Relaxed surfaces of LaKSb2Cu2S6 (Pmn21)

Miller indices refer to the conventional cell with roughly a = 8.1 Å, b = 8.1 Å, c = 8.7 Å. A slab's termination, or an adsorbate's site, needn't be the most stable one. Unless it was free, the lattice is the bulk crystal's, which may come from another functional.

A (010) slab with CO added as an adsorbate (1 C, 8 Cu, 4 K, 4 La, 1 O, 24 S and 8 Sb atoms), relaxed in r2SCAN+rVV10 with the first 24 atoms held:
50
Lattice="8.0415 0 0 0 8.642 0 0 0 31.426" pbc="T T F"
Sb 4.021 3.47 6.516
K 4.021 7.297 7.208
S 2.238 4.676 7.613
S 5.804 4.676 7.613
S 4.021 1.638 8.198
S 0 1.61 8.537
Cu 2.082 0.897 8.943
Cu 5.96 0.897 8.943
Sb 0 3.761 9.69
La 4.021 4.28 9.874
S 2.191 7.517 9.898
S 5.851 7.517 9.898
La 0 0.145 11.304
S 1.809 2.894 11.275
S 6.232 2.894 11.275
Sb 4.021 8.119 11.455
S 4.021 5.783 12.298
S 0 5.911 12.4
Cu 2.005 4.804 12.651
Cu 6.037 4.804 12.651
S 1.768 0.028 13.808
S 6.273 0.028 13.808
K 0 2.682 13.905
Sb 4.021 2.801 14.389
Sb 8.041 7.121 14.539
K 4.032 6.995 15.024
S 2.246 4.345 15.119
S 5.782 4.343 15.142
Cu 2.016 0.466 16.248
Cu 6.033 0.492 16.271
S 4.016 1.579 16.517
S 0.011 1.469 16.615
Sb 8.023 3.777 17.527
La 3.951 4.431 17.629
S 2.201 7.2 17.615
S 5.863 7.221 17.642
S 6.162 3.112 19.02
La 0.063 0.015 19.069
S 1.796 3.048 19.071
Sb 4.028 8.026 19.175
Cu 6.218 5.174 19.938
S 4.092 5.836 20.277
S 0.158 5.903 20.578
Cu 2.112 4.658 20.693
S 6.214 0.15 21.288
S 1.709 0.364 21.429
K 7.668 2.875 21.839
C 2.766 3.932 22.248
Sb 8.028 7.61 22.373
O 3.462 3.57 23.075

A (010) slab (8 Cu, 4 K, 4 La, 24 S and 8 Sb atoms), relaxed in r2SCAN+rVV10 with the first 24 atoms held:
48
Lattice="8.0415 0 0 0 8.642 0 0 0 31.426" pbc="T T F"
Sb 4.021 3.47 6.516
K 4.021 7.297 7.208
S 2.238 4.676 7.613
S 5.804 4.676 7.613
S 4.021 1.638 8.198
S 0 1.61 8.537
Cu 2.082 0.897 8.943
Cu 5.96 0.897 8.943
Sb 0 3.761 9.69
La 4.021 4.28 9.874
S 2.191 7.517 9.898
S 5.851 7.517 9.898
La 0 0.145 11.304
S 1.809 2.894 11.275
S 6.232 2.894 11.275
Sb 4.021 8.119 11.455
S 4.021 5.783 12.298
S 0 5.911 12.4
Cu 2.005 4.804 12.651
Cu 6.037 4.804 12.651
S 1.768 0.028 13.808
S 6.273 0.028 13.808
K 0 2.682 13.905
Sb 4.021 2.801 14.389
Sb 0.001 7.122 14.537
K 4.02 7.004 15.023
S 5.789 4.35 15.117
S 2.253 4.35 15.116
Cu 2.015 0.484 16.274
Cu 6.028 0.487 16.266
S 4.02 1.591 16.527
S 0.001 1.465 16.627
Sb 0.002 3.801 17.471
La 4.024 4.469 17.62
S 2.21 7.217 17.652
S 5.83 7.218 17.652
S 1.832 3.199 19.026
S 6.213 3.2 19.028
La 8.04 8.611 19.052
Sb 4.018 8.084 19.234
Cu 1.942 5.222 19.983
Cu 6.108 5.23 19.972
S 4.024 5.934 20.389
S 0.005 5.964 20.727
S 1.785 0.364 21.311
S 6.26 0.361 21.313
K 0.001 2.981 21.723
Sb 0.004 7.797 22.408

A (010) slab (8 Cu, 4 K, 4 La, 24 S and 8 Sb atoms), relaxed in HSE06+D4 with the first 24 atoms held:
48
Lattice="8.0415 0 0 0 8.642 0 0 0 31.426" pbc="T T F"
Sb 4.021 3.47 6.516
K 4.021 7.297 7.208
S 2.238 4.676 7.613
S 5.804 4.676 7.613
S 4.021 1.638 8.198
S 0 1.61 8.537
Cu 2.082 0.897 8.943
Cu 5.96 0.897 8.943
Sb 0 3.761 9.69
La 4.021 4.28 9.874
S 2.191 7.517 9.898
S 5.851 7.517 9.898
La 0 0.145 11.304
S 1.809 2.894 11.275
S 6.232 2.894 11.275
Sb 4.021 8.119 11.455
S 4.021 5.783 12.298
S 0 5.911 12.4
Cu 2.005 4.804 12.651
Cu 6.037 4.804 12.651
S 1.768 0.028 13.808
S 6.273 0.028 13.808
K 0 2.682 13.905
Sb 4.021 2.801 14.389
Sb 0 7.129 14.514
K 4.021 6.988 15.009
S 2.264 4.332 15.128
S 5.778 4.332 15.128
Cu 2.037 0.487 16.274
Cu 6.005 0.487 16.274
S 4.021 1.621 16.522
S 0 1.455 16.627
Sb 0 3.778 17.426
La 4.021 4.47 17.6
S 2.225 7.179 17.639
S 5.816 7.179 17.639
S 1.823 3.212 18.97
S 6.219 3.212 18.97
La 0 8.547 19.016
Sb 4.021 8.06 19.188
Cu 1.936 5.254 19.926
Cu 6.105 5.254 19.926
S 4.021 5.95 20.379
S 0 5.986 20.706
S 1.771 0.36 21.245
S 6.271 0.36 21.245
K 0 2.98 21.65
Sb 0 7.807 22.354

A (010) slab with CO added as an adsorbate (1 C, 8 Cu, 4 K, 4 La, 1 O, 24 S and 8 Sb atoms), relaxed in HSE06+D4 with the first 24 atoms held:
50
Lattice="8.0415 0 0 0 8.642 0 0 0 31.426" pbc="T T F"
Sb 4.021 3.47 6.516
K 4.021 7.297 7.208
S 2.238 4.676 7.613
S 5.804 4.676 7.613
S 4.021 1.638 8.198
S 0 1.61 8.537
Cu 2.082 0.897 8.943
Cu 5.96 0.897 8.943
Sb 0 3.761 9.69
La 4.021 4.28 9.874
S 2.191 7.517 9.898
S 5.851 7.517 9.898
La 0 0.145 11.304
S 1.809 2.894 11.275
S 6.232 2.894 11.275
Sb 4.021 8.119 11.455
S 4.021 5.783 12.298
S 0 5.911 12.4
Cu 2.005 4.804 12.651
Cu 6.037 4.804 12.651
S 1.768 0.028 13.808
S 6.273 0.028 13.808
K 0 2.682 13.905
Sb 4.021 2.801 14.389
Sb 8.041 7.127 14.513
K 4.034 6.987 15.007
S 2.255 4.328 15.128
S 5.77 4.329 15.152
Cu 2.037 0.478 16.232
Cu 6.013 0.505 16.255
S 4.016 1.612 16.513
S 0.01 1.471 16.599
Sb 8.03 3.76 17.483
La 3.951 4.435 17.602
S 2.213 7.175 17.59
S 5.855 7.196 17.621
S 1.795 3.045 19.006
S 6.171 3.136 18.958
La 0.073 8.617 19.009
Sb 4.026 8.015 19.12
Cu 6.225 5.223 19.869
S 4.087 5.858 20.239
S 0.179 5.931 20.525
Cu 2.114 4.669 20.629
S 6.23 0.151 21.201
S 1.705 0.374 21.341
K 7.649 2.875 21.746
C 2.822 3.893 22.185
Sb 8.035 7.624 22.291
O 3.556 3.517 22.958
